Relaxed structures from a DFT study of one Ni atom on free-standing monolayer 1H-WS2 with two neighbouring empty S columns

They can include metastable forms and reference structures, such as a clean host or a free molecule. Learned potentials proposed many of the starting structures, and made any amorphous part.

A slab (NiS50W27, net moment 2 μB), relaxed in r2SCAN+rVV10:
78
Lattice="14.2655 8.2362 0 -14.2655 8.2362 0 0 0 17" pbc="T T F"
S 12.095 7.002 6.825
S -0.733 12.463 6.846
S 2.175 1.299 6.864
S -2.336 4.044 6.858
S 0.74 4.005 6.865
S -5.543 4.137 6.86
S 3.933 4.098 6.862
S 7.144 4.145 6.861
S 2.367 6.845 6.86
S -10.435 6.903 6.87
S -7.17 6.892 6.864
S -3.961 6.872 6.859
S -0.794 6.857 6.86
S 5.56 6.88 6.861
S 8.79 6.914 6.866
S -8.774 9.626 6.862
S -5.548 9.641 6.862
S -2.362 9.65 6.858
S 0.795 9.634 6.857
S 3.96 9.635 6.859
S 7.166 9.635 6.859
S 10.435 9.645 6.855
S -3.903 12.424 6.866
S 2.336 12.446 6.855
S 5.525 12.388 6.866
W -2.206 2.221 8.411
W 0.589 2.186 8.425
W 3.88 2.268 8.418
W -3.947 5.026 8.415
W -0.793 4.997 8.418
W 2.349 4.995 8.418
W 5.54 5.039 8.415
W -7.143 5.057 8.42
W 8.755 5.077 8.415
W -12.073 7.734 8.439
W -8.781 7.805 8.421
W -5.557 7.799 8.417
W -2.374 7.799 8.416
W 0.79 7.785 8.416
W 3.958 7.789 8.415
W 7.168 7.805 8.416
W 10.424 7.841 8.415
W 13.538 7.946 8.403
W -7.153 10.545 8.416
W 5.555 10.546 8.418
W 8.769 10.546 8.417
W -3.944 10.572 8.416
W -0.773 10.581 8.414
W 2.368 10.567 8.414
W 3.917 13.317 8.426
W -2.279 13.374 8.416
W 0.785 13.423 8.418
S 2.198 1.308 9.984
S -2.34 4.038 9.97
S 0.739 4.013 9.98
S -5.539 4.136 9.975
S 3.938 4.099 9.971
S 7.145 4.147 9.969
S 2.367 6.848 9.972
S -10.425 6.907 9.984
S -7.166 6.894 9.975
S -3.96 6.871 9.973
S -0.794 6.859 9.972
S 5.56 6.879 9.969
S 8.791 6.914 9.964
S 12.111 7.022 10.005
S -8.77 9.629 9.972
S -5.547 9.642 9.97
S -2.361 9.649 9.972
S 0.793 9.633 9.97
S 3.957 9.633 9.973
S 7.167 9.634 9.975
S 10.435 9.645 9.973
S -3.904 12.425 9.964
S 2.319 12.437 9.975
S 5.53 12.382 9.977
S -0.731 12.464 9.982
Ni 0.54 15.197 10.175

A slab (NiS50W27, net moment 2 μB), relaxed in r2SCAN+rVV10:
78
Lattice="14.2655 8.2362 0 -14.2655 8.2362 0 0 0 17" pbc="T T F"
S 12.091 6.983 6.824
S 10.406 9.616 6.847
S -2.34 4.045 6.856
S 0.739 3.992 6.871
S -5.545 4.116 6.858
S 3.929 4.07 6.862
S 7.142 4.124 6.86
S -0.795 6.836 6.867
S 2.363 6.825 6.863
S -10.448 6.884 6.865
S -7.175 6.872 6.86
S -3.962 6.856 6.858
S 5.554 6.856 6.862
S 8.788 6.89 6.866
S -12.073 9.48 6.865
S -8.77 9.602 6.86
S -5.548 9.62 6.86
S -2.359 9.633 6.858
S 0.791 9.612 6.859
S 3.95 9.615 6.858
S 7.155 9.611 6.858
S -3.904 12.4 6.864
S 2.313 12.436 6.857
S 5.521 12.365 6.861
S -0.715 12.459 6.854
W -2.269 2.214 8.42
W 0.642 2.159 8.441
W -7.149 5.036 8.416
W -3.95 5.012 8.414
W -0.795 4.979 8.427
W 2.348 4.974 8.421
W 5.535 5.015 8.416
W -12.098 7.662 8.426
W -8.786 7.782 8.418
W -5.562 7.779 8.415
W -2.376 7.782 8.418
W 0.788 7.766 8.419
W 3.955 7.769 8.417
W 7.163 7.78 8.416
W 10.422 7.82 8.416
W -10.381 10.471 8.417
W -7.152 10.523 8.414
W 5.547 10.526 8.416
W 8.756 10.521 8.414
W -3.943 10.551 8.415
W -0.769 10.566 8.415
W 2.358 10.55 8.415
W -5.511 13.289 8.413
W 3.91 13.296 8.418
W -2.284 13.351 8.413
W 0.8 13.46 8.411
W -0.636 15.996 8.402
S -2.356 4.036 9.976
S 0.749 4.001 9.986
S -5.547 4.116 9.971
S 3.934 4.072 9.971
S 7.143 4.124 9.968
S -0.797 6.844 9.977
S 2.367 6.829 9.974
S -10.441 6.879 9.981
S -7.172 6.871 9.972
S -3.965 6.856 9.973
S 5.556 6.856 9.97
S 8.788 6.887 9.964
S -12.05 9.497 9.985
S -8.766 9.606 9.97
S -5.548 9.621 9.968
S -2.359 9.635 9.974
S 0.792 9.616 9.974
S 3.95 9.617 9.973
S 7.155 9.612 9.973
S 10.408 9.616 9.982
S -3.903 12.402 9.963
S 2.306 12.435 9.97
S 5.522 12.364 9.972
S -0.716 12.46 9.971
S -2.148 15.218 10.003
Ni -0.853 1.118 10.176
